Relaxed structures from a DFT study of Fe in place of Ti paired with a vacancy of O at the 180° domain wall on (100) in tetragonal PbTiO3

They can include metastable forms and reference structures, such as a clean host or a free molecule. Learned potentials proposed many of the starting structures, and made any amorphous part.

The defect with the wall at one place (FeO107Pb36Ti35, charge +1, net moment 5 μB), relaxed in r2SCAN+rVV10:
179
Lattice="8.2658 0 0 0 7.8106 0 0.0004 0.0001 35.1343" pbc="T T T"
O 2.022 1.874 0.007
O 6.15 1.877 0.005
O 2.018 5.781 0.011
O 6.151 5.778 0.008
O 0.069 1.924 1.932
O 4.203 1.924 1.935
Ti 1.882 2.009 1.94
Ti 6.015 2.008 1.941
O 0.068 5.829 1.936
O 4.202 5.829 1.934
Ti 1.881 5.914 1.945
Ti 6.014 5.914 1.941
O 2.138 3.884 1.977
O 6.271 3.883 1.976
O 2.138 7.789 1.978
O 6.271 7.789 1.976
Pb 3.774 0.038 3.882
Pb 7.907 0.037 3.882
O 2.186 1.929 3.914
O 6.319 1.929 3.913
Pb 3.774 3.941 3.882
Pb 7.906 3.943 3.882
O 2.186 5.834 3.914
O 6.318 5.835 3.914
Ti 1.875 1.963 5.844
Ti 6.008 1.962 5.843
Ti 1.875 5.868 5.843
Ti 6.007 5.868 5.844
O 0.102 1.939 5.865
O 4.235 1.938 5.864
O 2.197 3.895 5.87
O 6.33 3.895 5.87
O 0.102 5.844 5.864
O 4.235 5.844 5.865
O 2.197 7.8 5.87
O 6.331 7.801 5.87
Pb 3.789 0.035 7.772
Pb 7.922 0.033 7.771
O 2.205 1.932 7.814
O 6.337 1.931 7.814
Pb 3.789 3.938 7.772
Pb 7.922 3.939 7.771
O 2.204 5.836 7.813
O 6.339 5.838 7.814
Ti 6.048 2.006 9.748
Ti 1.914 5.912 9.744
O 0.106 1.93 9.803
O 4.24 1.929 9.802
Ti 1.915 2.008 9.751
O 2.186 3.887 9.766
O 6.319 3.886 9.766
O 0.106 5.835 9.802
O 4.24 5.835 9.8
Ti 6.048 5.913 9.75
O 2.186 7.792 9.764
O 6.318 7.793 9.768
Pb 4.078 0.171 11.653
Pb 8.21 0.173 11.657
O 2.097 1.875 11.715
O 6.229 1.882 11.714
Pb 4.088 4.076 11.656
Pb 8.2 4.073 11.65
O 2.098 5.787 11.708
O 6.225 5.779 11.713
Ti 2.223 1.998 13.633
Ti 6.344 1.996 13.633
O 8.165 5.825 13.645
Ti 2.215 5.903 13.613
Ti 6.353 5.902 13.637
O 4.034 1.92 13.651
O 8.16 1.917 13.656
O 1.963 3.878 13.692
O 6.102 3.878 13.694
O 4.029 5.823 13.651
O 1.964 7.785 13.695
O 6.1 7.784 13.692
Pb 0.308 0.037 15.549
Pb 0.308 3.917 15.548
Pb 4.457 0.011 15.566
O 1.904 1.927 15.633
O 6.051 1.924 15.633
Pb 4.456 3.942 15.566
O 1.901 5.829 15.605
O 6.051 5.831 15.628
Ti 2.233 1.947 17.54
Ti 6.306 1.948 17.547
O 3.988 5.842 17.535
Ti 2.221 5.854 17.474
O 3.999 1.936 17.575
O 8.101 1.936 17.634
O 1.882 3.885 17.587
O 6.033 3.891 17.603
O 8.121 5.841 17.587
Ti 6.35 5.853 17.558
O 1.882 7.8 17.586
O 6.033 7.794 17.604
Pb 0.239 0.08 19.423
Pb 0.24 3.809 19.421
O 5.998 1.938 19.538
Pb 4.456 3.904 19.533
O 1.927 5.842 19.471
Pb 4.456 7.794 19.532
O 1.857 1.938 19.56
O 6.024 5.843 19.554
Ti 2.098 5.846 21.247
Ti 2.183 1.941 21.5
O 3.949 1.94 21.489
Ti 6.297 1.942 21.493
O 8.081 1.94 21.494
O 6.02 3.907 21.477
Ti 6.404 5.846 21.492
O 6.02 7.783 21.477
O 1.864 3.941 21.605
O 3.86 5.845 21.6
O 8.192 5.846 21.575
O 1.864 7.75 21.605
O 1.816 1.941 23.427
O 6.034 1.94 23.428
Pb 4.365 3.972 23.438
O 6.033 5.846 23.407
Pb 4.366 7.724 23.437
Pb 0.179 0.107 23.477
Pb 0.179 3.777 23.476
O 1.866 3.913 25.278
O 4.003 5.846 25.267
O 8.121 5.847 25.294
O 1.865 7.782 25.28
Ti 2.205 1.943 25.366
O 3.977 1.942 25.363
Ti 6.282 1.944 25.375
O 8.079 1.942 25.351
O 6.026 3.894 25.377
Ti 6.334 5.849 25.361
O 6.025 7.8 25.377
Fe 2.18 5.849 25.575
Pb 0.291 0.009 27.339
O 1.873 1.942 27.305
O 5.989 1.941 27.325
Pb 0.291 3.889 27.34
Pb 4.432 3.926 27.306
O 6.025 5.847 27.32
Pb 4.433 7.781 27.306
O 1.857 5.846 27.42
O 3.97 1.941 29.289
O 8.095 1.941 29.259
Ti 2.204 1.953 29.291
Ti 6.319 1.953 29.276
O 1.87 3.888 29.297
O 6.006 3.896 29.273
O 3.977 5.847 29.306
O 8.097 5.846 29.307
Ti 2.205 5.859 29.334
Ti 6.33 5.858 29.288
O 1.871 7.809 29.297
O 6.005 7.8 29.273
Pb 0.288 0.037 31.238
Pb 4.431 0.031 31.23
O 1.875 1.932 31.237
O 6.017 1.931 31.231
Pb 0.288 3.929 31.238
Pb 4.432 3.933 31.231
O 6.012 5.837 31.239
O 1.871 5.835 31.256
O 3.989 1.928 33.22
O 8.12 1.927 33.224
Ti 2.179 2.011 33.194
Ti 6.309 2.009 33.194
O 1.912 3.885 33.185
O 6.047 3.885 33.181
O 3.988 5.833 33.229
O 8.119 5.833 33.229
Ti 2.178 5.915 33.208
Ti 6.309 5.915 33.194
O 1.912 7.791 33.184
O 6.047 7.792 33.181
Pb 4.116 0.191 35.124
Pb 8.251 0.19 35.123
Pb 4.121 4.094 35.124
Pb 8.245 4.095 35.125

The defect with the wall at one place (FeO107Pb36Ti35, charge +1, net moment 5 μB), relaxed in r2SCAN+rVV10:
179
Lattice="8.2658 0 0 0 7.8106 0 0.0004 0.0001 35.1343" pbc="T T T"
O 1.98 1.875 0.005
O 6.114 1.882 0.004
O 1.978 5.787 -0.002
O 6.118 5.779 0.003
O 0.043 1.92 1.94
O 4.182 1.917 1.946
Ti 1.853 1.997 1.922
Ti 5.997 1.996 1.923
O 0.048 5.823 1.941
O 4.177 5.825 1.935
Ti 1.861 5.902 1.902
Ti 5.989 5.902 1.927
O 2.114 3.878 1.982
O 6.24 3.878 1.984
O 2.113 7.785 1.985
O 6.242 7.784 1.981
Pb 3.767 0.036 3.839
Pb 3.768 3.916 3.838
Pb 7.885 0.01 3.855
O 2.172 1.927 3.923
O 6.291 1.924 3.923
Pb 7.886 3.942 3.856
O 2.175 5.829 3.896
O 6.291 5.831 3.917
Ti 1.844 1.947 5.83
Ti 6.036 1.948 5.836
O 0.088 5.841 5.824
Ti 1.855 5.853 5.764
Ti 5.992 5.853 5.848
O 0.077 1.936 5.866
O 4.242 1.936 5.924
O 2.195 3.885 5.877
O 6.309 3.891 5.893
O 4.221 5.84 5.877
O 2.194 7.8 5.876
O 6.309 7.794 5.894
Pb 3.838 0.08 7.713
Pb 3.837 3.81 7.711
O 6.344 1.938 7.828
Pb 7.886 3.904 7.822
O 2.149 5.842 7.761
O 6.318 5.843 7.844
Pb 7.886 7.794 7.822
O 2.219 1.938 7.85
Ti 1.979 5.846 9.537
O 0.128 1.94 9.778
Ti 1.894 1.941 9.79
O 4.261 1.939 9.784
Ti 6.045 1.942 9.783
O 6.322 3.907 9.767
Ti 5.938 5.847 9.782
O 6.322 7.783 9.767
O 2.213 3.94 9.895
O 0.217 5.845 9.891
O 4.151 5.845 9.865
O 2.212 7.75 9.895
O 2.261 1.941 11.717
O 6.309 1.94 11.718
Pb 7.978 3.972 11.727
O 6.31 5.846 11.697
Pb 7.977 7.724 11.726
Pb 3.898 0.107 11.767
Pb 3.899 3.777 11.767
O 4.265 1.942 13.641
O 2.212 3.913 13.568
O 0.073 5.846 13.557
O 4.222 5.847 13.584
O 2.212 7.782 13.57
O 0.1 1.942 13.653
Ti 1.872 1.943 13.656
Ti 6.061 1.944 13.664
O 6.318 3.894 13.667
Ti 6.009 5.849 13.651
O 6.318 7.8 13.667
Fe 1.897 5.849 13.864
Pb 3.786 0.009 15.628
O 2.204 1.942 15.595
O 6.354 1.941 15.615
Pb 3.786 3.888 15.629
Pb 7.911 3.926 15.596
O 6.319 5.846 15.61
Pb 7.911 7.782 15.597
O 2.22 5.845 15.71
O 4.249 1.94 17.548
O 0.108 1.941 17.579
Ti 1.875 1.953 17.581
Ti 6.024 1.953 17.566
O 2.208 3.887 17.587
O 6.338 3.896 17.563
O 0.1 5.846 17.596
O 4.246 5.846 17.596
Ti 1.873 5.859 17.624
Ti 6.013 5.858 17.578
O 2.207 7.808 17.586
O 6.338 7.8 17.563
Pb 3.79 0.037 19.527
Pb 7.913 0.032 19.52
O 2.203 1.932 19.527
O 6.326 1.931 19.52
Pb 3.79 3.93 19.528
Pb 7.912 3.934 19.52
O 2.207 5.835 19.545
O 6.332 5.837 19.529
O 0.089 1.927 21.51
O 4.224 1.927 21.514
Ti 1.899 2.011 21.484
Ti 6.035 2.009 21.483
O 2.166 3.885 21.475
O 6.297 3.884 21.47
O 0.09 5.833 21.518
O 4.225 5.833 21.519
Ti 1.9 5.916 21.498
Ti 6.035 5.915 21.484
O 2.166 7.791 21.474
O 6.297 7.792 21.471
Pb 4.094 0.19 23.412
Pb 8.228 0.191 23.413
O 2.056 1.873 23.431
O 6.193 1.877 23.43
Pb 4.1 4.095 23.415
Pb 8.223 4.094 23.413
O 2.06 5.781 23.435
O 6.193 5.778 23.432
O 4.009 1.924 25.356
O 8.141 1.923 25.359
Ti 2.196 2.009 25.364
Ti 6.329 2.008 25.365
O 1.94 3.883 25.402
O 6.072 3.883 25.4
O 4.009 5.829 25.36
O 8.142 5.829 25.359
Ti 2.197 5.914 25.369
Ti 6.33 5.914 25.366
O 1.94 7.788 25.402
O 6.072 7.789 25.399
Pb 0.303 0.038 27.305
Pb 4.437 0.036 27.305
O 1.892 1.929 27.338
O 6.024 1.929 27.337
Pb 0.303 3.94 27.305
Pb 4.437 3.942 27.305
O 1.892 5.834 27.338
O 6.025 5.834 27.338
O 3.976 1.938 29.29
O 8.108 1.938 29.289
Ti 2.203 1.962 29.268
Ti 6.335 1.962 29.267
O 1.88 3.895 29.294
O 6.013 3.895 29.294
O 3.975 5.844 29.289
O 8.108 5.844 29.289
Ti 2.202 5.867 29.267
Ti 6.336 5.867 29.268
O 1.88 7.8 29.294
O 6.012 7.801 29.294
Pb 0.289 0.034 31.196
Pb 4.42 0.033 31.195
O 1.872 1.932 31.238
O 6.005 1.931 31.238
Pb 0.288 3.937 31.196
Pb 4.421 3.939 31.195
O 1.873 5.836 31.237
O 6.004 5.838 31.238
O 3.97 1.93 33.227
O 8.103 1.929 33.227
Ti 2.161 2.008 33.175
Ti 6.295 2.005 33.172
O 1.891 3.887 33.19
O 6.023 3.886 33.19
O 3.971 5.835 33.226
O 8.103 5.835 33.224
Ti 2.163 5.911 33.168
Ti 6.295 5.913 33.174
O 1.891 7.791 33.188
O 6.024 7.793 33.193
Pb 4.131 0.172 35.08
Pb 8.263 0.17 35.078
Pb 4.142 4.072 35.074
Pb 8.252 4.076 35.081

The defect with the wall at one place (FeO107Pb36Ti35, charge +1, net moment 5 μB), relaxed in r2SCAN+rVV10:
179
Lattice="8.2658 0 0 0 7.8106 0 0.0004 0.0001 35.1343" pbc="T T T"
O 2.015 1.873 0
O 6.147 1.876 0
O 2.015 5.78 -0.002
O 6.148 5.777 0
O 0.059 1.923 1.927
O 4.196 1.921 1.929
Ti 1.872 2.007 1.937
Ti 6.009 2.006 1.928
O 0.062 5.827 1.925
O 4.195 5.829 1.925
Ti 1.874 5.912 1.926
Ti 6.007 5.913 1.932
O 2.13 3.882 1.97
O 6.263 3.882 1.972
O 2.13 7.787 1.966
O 6.264 7.788 1.972
Pb 3.763 0.04 3.872
Pb 7.896 0.033 3.872
O 2.172 1.924 3.907
O 6.308 1.927 3.909
Pb 3.764 3.934 3.872
Pb 7.895 3.941 3.871
O 2.173 5.835 3.9
O 6.31 5.834 3.908
Ti 1.861 1.961 5.848
Ti 5.992 1.959 5.829
Ti 1.863 5.864 5.815
Ti 5.989 5.866 5.835
O 0.085 1.939 5.871
O 4.219 1.937 5.854
O 2.183 3.893 5.853
O 6.314 3.893 5.866
O 0.089 5.84 5.859
O 4.219 5.842 5.85
O 2.176 7.797 5.867
O 6.318 7.8 5.867
Pb 3.764 0.045 7.777
Pb 7.917 0.036 7.76
O 2.189 1.941 7.811
O 6.306 1.932 7.816
Pb 3.768 3.921 7.776
Pb 7.913 3.933 7.754
O 2.188 5.817 7.788
O 6.32 5.837 7.811
Ti 5.993 1.978 9.73
Ti 1.9 5.919 9.679
Ti 6.006 5.908 9.731
O 2.127 7.785 9.711
O 0.09 1.94 9.825
O 4.195 1.915 9.798
Ti 1.927 2.018 9.787
O 2.138 3.875 9.759
O 6.302 3.882 9.787
O 0.09 5.818 9.782
O 4.22 5.84 9.767
O 6.305 7.799 9.78
Pb 8.091 3.988 11.536
Pb 8.157 0.199 11.607
O 6.189 1.891 11.709
O 2.082 5.839 11.66
O 6.202 5.77 11.724
Pb 4.18 0.173 11.792
O 2.016 1.842 11.763
Pb 4.273 4.064 11.817
Ti 2.104 5.875 13.423
O 3.991 1.93 13.622
O 6.083 3.884 13.639
O 6.068 7.773 13.637
O 8.135 1.91 13.686
Ti 2.174 2.016 13.668
Ti 6.322 1.989 13.702
O 3.934 5.795 13.69
O 8.225 5.839 13.738
Ti 6.411 5.899 13.691
O 1.944 3.929 13.827
O 1.96 7.709 13.868
Pb 0.228 0.118 15.638
O 1.841 1.934 15.621
O 6.06 1.922 15.61
O 6.06 5.829 15.59
Pb 0.205 3.794 15.689
Pb 4.372 3.999 15.68
Pb 4.372 7.751 15.652
O 4.006 5.843 17.403
O 3.997 1.932 17.534
O 8.098 1.952 17.539
O 1.891 3.916 17.455
O 8.144 5.838 17.486
O 1.887 7.785 17.477
Ti 2.221 1.94 17.553
Ti 6.306 1.945 17.572
O 6.037 3.891 17.554
Ti 6.36 5.857 17.557
O 6.039 7.795 17.56
Fe 2.185 5.852 17.765
Pb 0.313 0.01 19.543
O 1.892 1.948 19.494
O 6.003 1.938 19.508
Pb 4.45 3.918 19.519
O 6.032 5.842 19.499
Pb 4.448 7.786 19.516
Pb 0.309 3.884 19.553
O 1.881 5.843 19.609
O 8.11 1.943 21.438
Ti 2.221 1.945 21.486
O 3.987 1.942 21.467
Ti 6.335 1.944 21.476
O 1.888 3.888 21.487
O 6.02 3.894 21.451
O 3.994 5.846 21.489
O 8.111 5.847 21.483
Ti 2.223 5.85 21.527
Ti 6.345 5.85 21.484
O 1.888 7.809 21.48
O 6.021 7.799 21.451
O 1.89 1.941 23.426
O 6.033 1.941 23.416
Pb 0.303 3.893 23.446
Pb 4.444 3.898 23.439
O 1.884 5.85 23.445
O 6.029 5.847 23.424
Pb 0.303 7.81 23.445
Pb 4.444 7.804 23.44
Ti 2.216 1.946 25.385
O 3.986 1.942 25.374
Ti 6.346 1.946 25.386
O 8.116 1.942 25.379
O 1.891 3.895 25.38
O 6.025 3.895 25.374
O 3.985 5.848 25.38
O 8.116 5.848 25.385
Ti 2.215 5.851 25.397
Ti 6.347 5.851 25.386
O 1.891 7.802 25.381
O 6.025 7.802 25.374
Pb 0.305 0.001 27.336
O 1.892 1.942 27.331
O 6.024 1.942 27.329
Pb 0.305 3.901 27.336
Pb 4.439 3.904 27.335
O 1.89 5.847 27.335
O 6.021 5.847 27.331
Pb 4.439 7.808 27.335
O 3.982 1.941 29.287
O 8.113 1.941 29.287
Ti 2.211 1.954 29.285
Ti 6.342 1.954 29.285
O 1.887 3.896 29.284
O 6.02 3.896 29.281
O 3.981 5.846 29.289
O 8.114 5.847 29.288
Ti 2.21 5.86 29.288
Ti 6.343 5.859 29.285
O 1.887 7.801 29.284
O 6.019 7.801 29.282
Pb 0.3 0.033 31.226
Pb 4.433 0.032 31.226
O 1.884 1.931 31.233
O 6.018 1.931 31.232
Pb 0.299 3.936 31.225
Pb 4.433 3.937 31.226
O 1.884 5.836 31.234
O 6.018 5.837 31.233
O 3.99 1.928 33.218
O 8.122 1.927 33.219
Ti 2.179 2.01 33.188
Ti 6.311 2.009 33.187
O 1.914 3.886 33.177
O 6.048 3.885 33.176
O 3.99 5.832 33.217
O 8.122 5.833 33.219
Ti 2.18 5.914 33.185
Ti 6.312 5.916 33.188
O 1.915 7.791 33.177
O 6.048 7.791 33.177
Pb 4.109 0.189 35.116
Pb 8.254 0.188 35.11
Pb 4.118 4.093 35.112
Pb 8.247 4.093 35.11

The defect with the wall at one place (FeO107Pb36Ti35, charge +1, net moment 5 μB), relaxed in r2SCAN+rVV10:
179
Lattice="8.2658 0 0 0 7.8106 0 0.0004 0.0001 35.1343" pbc="T T T"
O 2.01 1.876 0
O 6.141 1.881 0
O 2.011 5.785 -0.002
O 6.141 5.782 0
O 0.055 1.927 1.926
O 4.191 1.925 1.929
Ti 1.867 2.01 1.931
Ti 6.004 2.009 1.928
O 0.057 5.831 1.923
O 4.19 5.832 1.927
Ti 1.87 5.914 1.923
Ti 6.002 5.915 1.932
O 2.126 3.886 1.968
O 6.258 3.886 1.972
O 2.125 7.791 1.97
O 6.258 7.791 1.97
Pb 3.763 0.041 3.866
Pb 7.892 0.031 3.869
O 2.171 1.932 3.906
O 6.304 1.931 3.907
Pb 3.762 3.932 3.866
Pb 7.891 3.941 3.869
O 2.167 5.836 3.9
O 6.307 5.838 3.907
Ti 1.853 1.955 5.835
Ti 5.996 1.955 5.828
O 4.215 5.848 5.846
Ti 1.861 5.861 5.809
Ti 5.985 5.86 5.837
O 0.082 1.943 5.856
O 4.222 1.942 5.853
O 2.182 3.897 5.864
O 6.31 3.897 5.865
O 0.087 5.848 5.859
O 2.181 7.803 5.863
O 6.31 7.802 5.865
Pb 3.779 0.012 7.757
O 2.195 1.944 7.81
O 6.308 1.944 7.815
Pb 3.779 3.892 7.757
Pb 7.899 3.921 7.766
O 2.199 5.849 7.787
O 6.306 5.849 7.815
Pb 7.898 7.793 7.766
Ti 1.854 1.948 9.741
Ti 6.042 1.948 9.733
O 0.1 5.851 9.712
Ti 1.864 5.853 9.665
O 0.084 1.946 9.769
O 4.252 1.946 9.811
O 2.2 3.897 9.754
O 6.327 3.898 9.789
O 4.238 5.851 9.785
Ti 6.004 5.853 9.763
O 2.2 7.805 9.755
O 6.328 7.804 9.789
Pb 3.827 0.097 11.632
Pb 3.827 3.796 11.631
Pb 7.896 0.014 11.708
O 2.218 1.946 11.708
O 6.352 1.946 11.72
Pb 7.896 3.88 11.708
O 2.121 5.851 11.664
O 6.354 5.852 11.749
Ti 2.045 5.85 13.445
O 4.223 1.947 13.611
O 0.129 1.947 13.69
Ti 1.955 1.944 13.729
Ti 5.998 1.946 13.684
O 2.182 3.938 13.742
O 6.327 3.913 13.664
O 4.138 5.853 13.735
Ti 5.937 5.852 13.691
O 2.181 7.767 13.742
O 6.328 7.791 13.664
O 0.279 5.852 13.966
Pb 8.18 3.897 15.471
Pb 8.177 7.803 15.471
O 2.053 1.947 15.606
O 6.192 1.948 15.615
O 6.195 5.854 15.595
Pb 4.147 3.893 15.85
Pb 4.148 7.808 15.851
O 3.959 5.852 17.308
Ti 2.139 1.947 17.536
O 3.979 1.948 17.535
O 1.928 3.914 17.468
O 8.15 5.853 17.518
O 1.929 7.791 17.47
Ti 6.362 1.947 17.577
O 8.143 1.947 17.6
O 6.039 3.898 17.559
Ti 6.357 5.851 17.558
O 6.039 7.807 17.56
Fe 2.107 5.852 17.753
Pb 0.31 0.016 19.543
Pb 4.442 0.003 19.546
O 1.889 1.949 19.516
O 6.007 1.948 19.517
Pb 0.309 3.878 19.543
Pb 4.441 3.892 19.546
O 6.004 5.853 19.498
O 1.89 5.852 19.61
O 8.111 1.948 21.448
O 1.887 0.002 21.494
Ti 2.212 1.948 21.485
O 3.985 1.948 21.462
Ti 6.338 1.948 21.485
O 1.887 3.894 21.496
O 6.014 3.9 21.454
Ti 2.219 5.853 21.526
O 3.99 5.853 21.5
Ti 6.337 5.853 21.479
O 8.102 5.854 21.478
O 6.014 7.807 21.454
Pb 0.301 0 23.447
O 1.885 1.948 23.433
O 6.029 1.948 23.421
Pb 0.301 3.898 23.447
Pb 4.438 3.905 23.446
O 1.875 5.854 23.449
O 6.026 5.854 23.425
Pb 4.438 7.804 23.446
O 3.983 1.948 25.377
O 8.112 1.948 25.385
Ti 2.212 1.95 25.385
Ti 6.342 1.95 25.389
O 1.887 3.901 25.385
O 6.02 3.901 25.378
Ti 2.209 5.856 25.399
O 3.981 5.854 25.379
Ti 6.343 5.856 25.386
O 8.112 5.854 25.39
O 1.887 7.807 25.385
O 6.02 7.807 25.378
Pb 0.301 0.005 27.336
Pb 4.434 0.002 27.336
O 1.887 1.947 27.335
O 6.018 1.947 27.332
Pb 0.301 3.905 27.336
Pb 4.434 3.908 27.336
O 1.887 5.852 27.338
O 6.016 5.852 27.333
O 3.978 1.946 29.29
O 8.108 1.946 29.289
Ti 2.206 1.959 29.284
Ti 6.337 1.959 29.286
O 1.882 3.901 29.286
O 6.015 3.901 29.284
Ti 2.205 5.864 29.288
O 3.977 5.851 29.291
Ti 6.338 5.864 29.285
O 8.109 5.851 29.29
O 1.883 7.806 29.287
O 6.015 7.806 29.283
Pb 0.294 0.037 31.224
Pb 4.427 0.035 31.224
O 1.879 1.937 31.235
O 6.013 1.936 31.234
Pb 0.294 3.94 31.224
Pb 4.427 3.942 31.224
O 1.879 5.841 31.235
O 6.013 5.842 31.234
O 3.985 1.932 33.219
O 8.117 1.932 33.22
Ti 2.174 2.015 33.186
Ti 6.306 2.014 33.185
O 1.91 3.89 33.178
O 6.043 3.89 33.178
O 3.985 5.837 33.218
O 8.117 5.837 33.22
Ti 2.174 5.919 33.184
Ti 6.307 5.92 33.186
O 1.91 7.795 33.178
O 6.043 7.796 33.179
Pb 4.108 0.191 35.11
Pb 8.246 0.19 35.107
Pb 4.113 4.096 35.108
Pb 8.239 4.096 35.11

The defect with the wall at one place (FeO107Pb36Ti35, charge +1, net moment 5 μB), relaxed in r2SCAN+rVV10:
179
Lattice="8.2658 0 0 0 7.8106 0 0.0004 0.0001 35.1343" pbc="T T T"
O 2.024 1.871 0
O 6.156 1.873 0
O 2.026 5.779 -0.001
O 6.155 5.777 -0.001
O 0.066 1.923 1.923
O 4.201 1.922 1.927
Ti 1.878 2.007 1.934
Ti 6.014 2.006 1.934
O 0.068 5.828 1.921
O 4.2 5.827 1.925
Ti 1.88 5.912 1.927
Ti 6.012 5.912 1.937
O 2.138 3.881 1.967
O 6.27 3.881 1.968
O 2.138 7.787 1.968
O 6.27 7.787 1.967
Pb 3.771 0.037 3.878
Pb 7.899 0.028 3.881
O 2.18 1.928 3.908
O 6.313 1.927 3.906
Pb 3.771 3.93 3.877
Pb 7.899 3.937 3.881
O 2.178 5.832 3.901
O 6.316 5.833 3.905
Ti 1.862 1.952 5.839
Ti 6.004 1.952 5.838
O 4.224 5.843 5.848
Ti 1.868 5.857 5.815
Ti 5.995 5.857 5.842
O 0.092 1.938 5.855
O 4.23 1.938 5.856
O 2.191 3.892 5.865
O 6.318 3.893 5.862
O 0.096 5.844 5.854
O 2.191 7.799 5.863
O 6.318 7.798 5.863
Pb 3.788 0.01 7.769
O 2.201 1.938 7.815
O 6.317 1.938 7.816
Pb 3.788 3.889 7.768
Pb 7.903 3.914 7.783
O 2.204 5.847 7.789
O 6.315 5.843 7.812
Pb 7.902 7.795 7.782
Ti 1.861 1.945 9.742
Ti 6.048 1.944 9.749
O 0.106 5.845 9.717
Ti 1.871 5.851 9.669
O 0.096 1.942 9.765
O 4.258 1.942 9.816
O 2.211 3.891 9.76
O 6.33 3.894 9.783
O 4.239 5.845 9.776
Ti 6.007 5.851 9.763
O 2.21 7.803 9.766
O 6.329 7.797 9.782
Pb 3.838 0.09 11.649
Pb 3.84 3.809 11.642
O 2.231 1.948 11.734
O 6.355 1.938 11.72
Pb 7.894 3.902 11.737
O 2.149 5.841 11.658
O 6.335 5.84 11.741
Pb 7.897 7.802 11.741
Ti 1.994 5.853 13.438
O 0.125 1.93 13.675
Ti 1.897 1.948 13.702
O 4.264 1.946 13.669
Ti 6.046 1.95 13.695
O 6.325 3.906 13.659
Ti 5.935 5.857 13.692
O 2.217 7.761 13.75
O 6.329 7.778 13.654
O 2.217 3.94 13.77
O 0.237 5.846 13.832
O 4.15 5.845 13.751
O 2.235 1.939 15.599
O 6.305 1.914 15.611
Pb 7.989 4.012 15.631
O 6.299 5.833 15.597
Pb 7.987 7.762 15.637
Pb 3.885 0.129 15.728
Pb 3.902 3.786 15.713
O 2.12 3.904 17.416
O 2.098 7.767 17.384
O 4.228 1.917 17.507
O 0.037 5.778 17.532
O 4.168 5.832 17.483
O 0.048 1.937 17.581
Ti 1.866 1.984 17.571
Ti 6.083 1.991 17.571
O 6.232 3.873 17.554
Ti 6.016 5.913 17.558
O 6.244 7.781 17.564
Fe 1.985 5.873 17.753
Pb 8.248 4.138 19.428
O 2.016 1.858 19.48
O 6.074 1.913 19.525
O 6.102 5.766 19.51
Pb 0.13 0.083 19.554
Pb 4.245 0.166 19.601
Pb 4.29 3.995 19.611
O 1.904 5.823 19.606
O 3.969 1.923 21.426
O 8.129 1.916 21.427
O 3.99 5.839 21.439
O 6.016 7.798 21.447
Ti 2.161 2.007 21.461
Ti 6.343 1.981 21.476
O 1.92 3.881 21.497
O 6.009 3.883 21.465
O 8.091 5.841 21.458
Ti 2.191 5.89 21.509
Ti 6.303 5.897 21.493
O 1.887 7.794 21.492
Pb 0.304 0.023 23.447
O 1.877 1.932 23.425
O 6.021 1.929 23.416
Pb 0.3 3.926 23.442
O 1.872 5.836 23.441
O 6.007 5.844 23.423
Pb 4.422 0.036 23.459
Pb 4.427 3.914 23.456
O 3.974 1.94 25.363
O 8.109 1.942 25.378
Ti 2.2 1.954 25.38
Ti 6.34 1.953 25.387
O 1.88 3.895 25.377
O 6.012 3.894 25.368
O 3.975 5.846 25.375
O 8.104 5.844 25.379
Ti 2.204 5.858 25.395
Ti 6.335 5.859 25.389
O 1.882 7.8 25.378
O 6.01 7.802 25.373
Pb 0.3 0.004 27.342
Pb 4.431 0.003 27.342
O 1.885 1.94 27.329
O 6.016 1.942 27.326
Pb 0.298 3.906 27.34
Pb 4.431 3.908 27.342
O 1.882 5.845 27.333
O 6.013 5.845 27.328
O 3.978 1.941 29.285
O 8.109 1.94 29.284
Ti 2.206 1.955 29.285
Ti 6.338 1.955 29.287
O 1.883 3.895 29.28
O 6.015 3.895 29.278
O 3.977 5.845 29.286
O 8.109 5.846 29.286
Ti 2.205 5.86 29.289
Ti 6.338 5.86 29.288
O 1.883 7.8 29.28
O 6.015 7.801 29.277
Pb 0.299 0.034 31.232
Pb 4.431 0.032 31.232
O 1.883 1.931 31.231
O 6.018 1.93 31.231
Pb 0.298 3.936 31.232
Pb 4.431 3.938 31.232
O 1.884 5.835 31.232
O 6.017 5.836 31.231
O 3.992 1.926 33.216
O 8.124 1.925 33.216
Ti 2.181 2.01 33.189
Ti 6.313 2.009 33.188
O 1.919 3.884 33.174
O 6.051 3.884 33.173
O 3.992 5.83 33.215
O 8.125 5.831 33.217
Ti 2.181 5.915 33.187
Ti 6.314 5.915 33.19
O 1.919 7.789 33.173
O 6.051 7.79 33.174
Pb 4.108 0.19 35.12
Pb 8.24 0.189 35.121
Pb 4.111 4.095 35.119
Pb 8.237 4.094 35.122
